Relaxed surfaces of Bi2Fe4O9 (Pbam)

Miller indices refer to the conventional cell with roughly a = 7.9 Å, b = 8.4 Å, c = 6.0 Å. A slab's termination, or an adsorbate's site, needn't be the most stable one. Unless it was free, the lattice is the bulk crystal's, which may come from another functional.

A (001) slab with H added as an adsorbate (Bi16Fe32HO72, net moment 1 μB), relaxed in r2SCAN+U with the first 40 atoms held:
121
Lattice="8.4619 0 0 0 16.0725 0 0 0 25.0784" pbc="T T F"
O 1.513 1.054 5.91
O 5.746 2.961 5.91
O 2.693 5.016 5.912
O 6.925 7.039 5.911
O 1.518 9.092 5.912
O 5.748 11.002 5.91
O 2.69 13.054 5.913
O 6.918 15.074 5.913
Fe 8.454 0.021 6.15
Fe 4.225 12.034 6.149
Fe 4.226 3.996 6.151
Fe 8.459 8.058 6.15
Bi 5.649 1.497 7.42
Bi 1.417 2.519 7.419
Bi 7.035 5.551 7.398
Bi 2.804 6.506 7.399
Bi 5.649 9.536 7.418
Bi 1.418 10.558 7.42
Bi 7.033 13.585 7.399
Bi 2.803 14.542 7.399
O 7.824 1.247 7.537
O 3.594 2.771 7.537
O 4.859 5.245 7.517
O 0.628 6.809 7.517
O 7.825 9.283 7.536
O 3.595 10.808 7.536
O 4.858 13.282 7.517
O 0.627 14.846 7.516
O 2.481 5.063 8.942
O 6.712 6.991 8.942
O 2.481 13.099 8.942
O 6.712 15.028 8.942
O 1.739 1.051 8.96
O 5.97 2.967 8.96
O 1.739 9.087 8.96
O 5.97 11.004 8.96
Fe 0.01 0.006 9.058
Fe 4.241 4.012 9.058
Fe 0.01 8.042 9.058
Fe 4.241 12.048 9.058
O 4.258 0.063 10.486
O 7.684 1.067 10.48
Fe 2.845 1.216 10.518
Fe 7.052 2.793 10.538
O 3.428 2.991 10.538
Fe 1.385 5.154 10.513
O 5.01 5.162 10.476
O 0.749 6.907 10.497
Fe 5.648 6.911 10.524
O 7.656 9.075 10.55
Fe 2.842 9.261 10.517
Fe 7.081 10.845 10.509
Fe 1.386 13.237 10.509
O 4.994 13.192 10.474
Fe 5.633 14.944 10.501
O 0.765 14.975 10.49
O 8.436 3.998 10.627
O 4.261 8.103 10.616
O 3.444 11.013 10.555
O 0.032 11.998 10.58
Fe 4.271 4.112 11.911
Fe 0.036 0.028 11.999
O 5.866 2.986 12.036
O 2.54 5.11 12.044
Fe 0.02 7.961 11.978
O 1.686 9.02 12.018
O 5.914 11.062 12.006
Fe 4.272 12.18 11.952
O 2.53 13.155 12.049
O 6.771 15.007 12.019
O 1.8 0.978 12.073
O 6.756 6.952 12.087
O 7.872 1.404 13.317
Bi 7.105 5.271 13.384
Bi 2.851 6.74 13.375
Bi 5.54 9.486 13.393
Bi 1.324 10.629 13.435
Bi 7.096 13.466 13.425
Bi 2.82 14.784 13.405
O 4.943 5.161 13.482
O 0.7 6.872 13.524
O 4.937 13.198 13.504
O 0.691 14.92 13.537
Bi 5.718 1.479 13.614
Bi 1.262 2.569 13.566
O 7.759 9.487 13.73
O 3.517 10.54 13.773
O 3.596 2.632 14.07
O 2.764 5.282 14.843
O 2.741 13.278 14.835
O 6.889 15.04 14.765
O 6.983 6.666 14.917
O 6.004 3.058 15.089
O 1.582 9.087 15.093
O 5.803 10.938 15.079
O 1.562 1.041 15.161
Fe 4.406 4.237 15.215
Fe 0.279 7.571 15.432
Fe 4.486 12.478 15.407
Fe 0.206 15.673 15.486
O 0.355 3.608 15.58
O 4.473 8.402 15.642
Fe 3.252 9.795 15.639
Fe 7.486 10.264 15.593
O 0.278 11.6 15.553
Fe 3.194 1.748 15.814
O 4.496 0.487 15.868
Fe 7.49 2.4 16.174
Fe 5.879 7.39 16.225
Fe 1.605 12.728 16.233
Fe 1.655 4.734 16.274
Fe 5.856 15.394 16.332
O 7.341 8.631 16.51
O 3.123 11.427 16.52
O 5.252 13.688 16.523
O 3.154 3.462 16.642
O 5.163 5.606 16.639
O 0.992 6.394 16.612
O 0.868 14.349 16.552
O 7.363 0.575 16.657
H 4.645 5.438 17.433
